Relaxed structures: Ag2PdF4

The outermost plane of F on both faces of a (010) film of Ag2PdF4 was replaced by H, Cl or Br. The film has 14 atoms in its cell. They relaxed, at the in-plane lattice that an earlier step gave it.

A (010) film of Ag2PdF4, about 9 Å thick (on the ordered crystal's own axes), relaxed in PBEsol (GPAW):
14
Lattice="5.6544 0.0001 0 -0.3363 4.0024 0 0 0 20.9708" pbc="T T F"
F 4.945 3.279 6.443
Ag 3.692 1.359 6.935
F 1.578 1.095 7.696
Pd -0.311 3.997 8.232
F 3.796 2.917 8.823
Ag 1.676 2.634 9.771
F 0.242 0.731 10.055
F 3.069 0.731 10.916
Ag 4.503 2.634 11.199
F 0.969 2.917 12.148
Pd 2.516 3.997 12.738
F 4.405 1.095 13.275
Ag 0.865 1.359 14.036
F 2.118 3.279 14.528

A (010) film of Ag2PdF4, about 9 Å thick (on the ordered crystal's own axes), relaxed in r2SCAN (VASP):
14
Lattice="5.6544 0.0001 0 -0.3363 4.0024 0 0 0 20.9708" pbc="T T F"
F 4.807 3.442 6.372
Ag 3.649 1.388 6.83
F 1.502 1.191 7.631
Pd 0.018 0.005 8.194
F 3.883 2.817 8.812
Ag 1.739 2.569 9.759
F 0.356 0.597 10.053
F 3.183 0.597 10.918
Ag 4.566 2.569 11.212
F 1.056 2.817 12.158
Pd 2.846 0.005 12.777
F 4.329 1.191 13.34
Ag 0.821 1.388 14.141
F 1.98 3.442 14.599

A (010) film of Ag2PdF4, about 9 Å thick (on the ordered crystal's own axes), relaxed in BLYP (SIESTA):
14
Lattice="5.6544 0.0001 0 -0.3363 4.0024 0 0 0 20.9708" pbc="T T F"
F 4.623 3.611 6.058
Ag 3.466 1.488 6.419
F 1.336 1.411 7.326
Pd 0.004 0.015 7.927
F 4.023 2.639 8.639
F 0.575 0.403 9.834
Ag 1.928 2.442 9.766
F 3.402 0.403 11.136
Ag 4.755 2.442 11.205
F 1.196 2.639 12.331
Pd 2.831 0.015 13.044
F 4.163 1.411 13.645
Ag 0.639 1.488 14.552
F 1.796 3.611 14.913

A (010) film of Ag2PdF4, about 9 Å thick (on the ordered crystal's own axes), with H for the outermost F, relaxed in PBEsol (GPAW):
14
Lattice="5.6544 0.0001 0 -0.3363 4.0024 0 0 0 21.0615" pbc="T T F"
H 4.885 2.88 6.73
F 1.747 0.297 7.033
Ag 3.626 1.562 7.217
Pd 5.326 3.838 7.909
F 3.586 3.444 8.877
F 0.577 0.991 9.614
Ag 1.525 2.998 9.953
Ag 4.353 2.998 11.109
F 3.404 0.991 11.448
F 0.759 3.444 12.185
Pd 2.499 3.838 13.153
Ag 0.799 1.562 13.844
F 4.574 0.297 14.028
H 2.058 2.88 14.331

A (010) film of Ag2PdF4, about 9 Å thick (on the ordered crystal's own axes), with H for the outermost F, relaxed in r2SCAN (VASP):
14
Lattice="5.6544 0.0001 0 -0.3363 4.0024 0 0 0 21.0615" pbc="T T F"
H 4.847 2.92 6.702
F 1.766 0.214 7.032
Ag 3.554 1.601 7.224
Pd 5.326 3.836 7.898
F 3.583 3.52 8.867
F 0.6 0.96 9.606
Ag 1.596 2.959 9.983
Ag 4.424 2.959 11.078
F 3.427 0.96 11.455
F 0.756 3.52 12.195
Pd 2.498 3.836 13.164
Ag 0.727 1.601 13.837
F 4.593 0.214 14.03
H 2.02 2.92 14.359

A (010) film of Ag2PdF4, about 9 Å thick (on the ordered crystal's own axes), with H for the outermost F, relaxed in BLYP (SIESTA):
14
Lattice="5.6544 0.0001 0 -0.3363 4.0024 0 0 0 21.0615" pbc="T T F"
H 4.713 2.972 6.378
F 1.722 0.147 6.526
Ag 3.435 1.65 6.821
Pd 5.318 3.855 7.576
F 3.644 3.489 8.73
F 0.806 0.928 9.316
Ag 1.633 2.97 10.03
Ag 4.461 2.97 11.031
F 3.633 0.928 11.746
F 0.817 3.489 12.331
Pd 2.491 3.855 13.486
Ag 0.607 1.65 14.24
F 4.549 0.147 14.535
H 1.886 2.972 14.683

A (010) film of Ag2PdF4, about 9 Å thick (on the ordered crystal's own axes), with Cl for the outermost F, relaxed in PBEsol (GPAW):
14
Lattice="5.6544 0.0001 0 -0.3363 4.0024 0 0 0 21.0615" pbc="T T F"
Cl 4.845 3.418 6.119
Ag 3.604 1.294 6.862
F 1.515 1.241 7.749
Pd 0.04 0.014 8.252
F 3.907 2.817 8.861
Ag 1.733 2.599 9.824
F 0.309 0.625 10.14
F 3.136 0.625 10.921
Ag 4.561 2.599 11.238
F 1.08 2.817 12.2
Pd 2.868 0.014 12.809
F 4.342 1.241 13.312
Ag 0.777 1.294 14.2
Cl 2.018 3.418 14.942

A (010) film of Ag2PdF4, about 9 Å thick (on the ordered crystal's own axes), with Cl for the outermost F, relaxed in r2SCAN (VASP):
14
Lattice="5.6544 0.0001 0 -0.3363 4.0024 0 0 0 21.0615" pbc="T T F"
Cl 4.901 3.455 6.054
Ag 3.561 1.302 6.813
F 1.493 1.275 7.757
Pd 0.034 0.022 8.226
F 3.914 2.797 8.809
Ag 1.759 2.57 9.85
F 0.294 0.588 10.133
F 3.121 0.588 10.928
Ag 4.586 2.57 11.211
F 1.086 2.797 12.253
Pd 2.861 0.022 12.835
F 4.32 1.275 13.305
Ag 0.733 1.302 14.248
Cl 2.074 3.455 15.007

A (010) film of Ag2PdF4, about 9 Å thick (on the ordered crystal's own axes), with Cl for the outermost F, relaxed in BLYP (SIESTA):
14
Lattice="5.6544 0.0001 0 -0.3363 4.0024 0 0 0 21.0615" pbc="T T F"
Cl 4.814 3.593 5.707
Ag 3.379 1.394 6.409
F 1.363 1.463 7.502
Pd 0.013 0.037 7.969
F 4.005 2.656 8.605
F 0.454 0.422 9.943
Ag 1.925 2.443 9.859
F 3.281 0.422 11.119
Ag 4.752 2.443 11.203
F 1.178 2.656 12.456
Pd 2.841 0.037 13.093
F 4.191 1.464 13.559
Ag 0.552 1.393 14.653
Cl 1.986 3.593 15.355

A (010) film of Ag2PdF4, about 9 Å thick (on the ordered crystal's own axes), with Br for the outermost F, relaxed in PBEsol (GPAW):
14
Lattice="5.6544 0.0001 0 -0.3363 4.0024 0 0 0 21.0615" pbc="T T F"
Br 4.926 3.384 5.981
Ag 3.576 1.246 6.858
F 1.521 1.264 7.783
Pd 0.049 0.023 8.256
F 3.904 2.824 8.834
Ag 1.728 2.615 9.844
F 0.249 0.652 10.158
F 3.076 0.652 10.903
Ag 4.556 2.615 11.217
F 1.077 2.824 12.227
Pd 2.876 0.023 12.805
F 4.349 1.264 13.279
Ag 0.749 1.246 14.204
Br 2.098 3.384 15.081

A (010) film of Ag2PdF4, about 9 Å thick (on the ordered crystal's own axes), with Br for the outermost F, relaxed in r2SCAN (VASP):
14
Lattice="5.6544 0.0001 0 -0.3363 4.0024 0 0 0 21.0615" pbc="T T F"
Br 4.97 3.428 5.916
Ag 3.534 1.26 6.81
F 1.498 1.294 7.791
Pd 0.039 0.03 8.228
F 3.91 2.802 8.783
Ag 1.753 2.585 9.866
F 0.248 0.609 10.149
F 3.076 0.609 10.913
Ag 4.58 2.585 11.195
F 1.083 2.802 12.278
Pd 2.867 0.03 12.833
F 4.326 1.294 13.27
Ag 0.707 1.26 14.251
Br 2.143 3.428 15.146

A (010) film of Ag2PdF4, about 9 Å thick (on the ordered crystal's own axes), with Br for the outermost F, relaxed in BLYP (SIESTA):
14
Lattice="5.6544 0.0001 0 -0.3363 4.0024 0 0 0 21.0615" pbc="T T F"
Br 4.891 3.564 5.553
Ag 3.36 1.35 6.413
F 1.37 1.477 7.534
Pd 0.015 0.046 7.97
F 3.994 2.667 8.58
Ag 1.914 2.461 9.868
F 0.409 0.444 9.964
F 3.236 0.444 11.098
Ag 4.741 2.461 11.194
F 1.167 2.667 12.482
Pd 2.842 0.046 13.092
F 4.197 1.477 13.527
Ag 0.533 1.35 14.648
Br 2.064 3.564 15.508
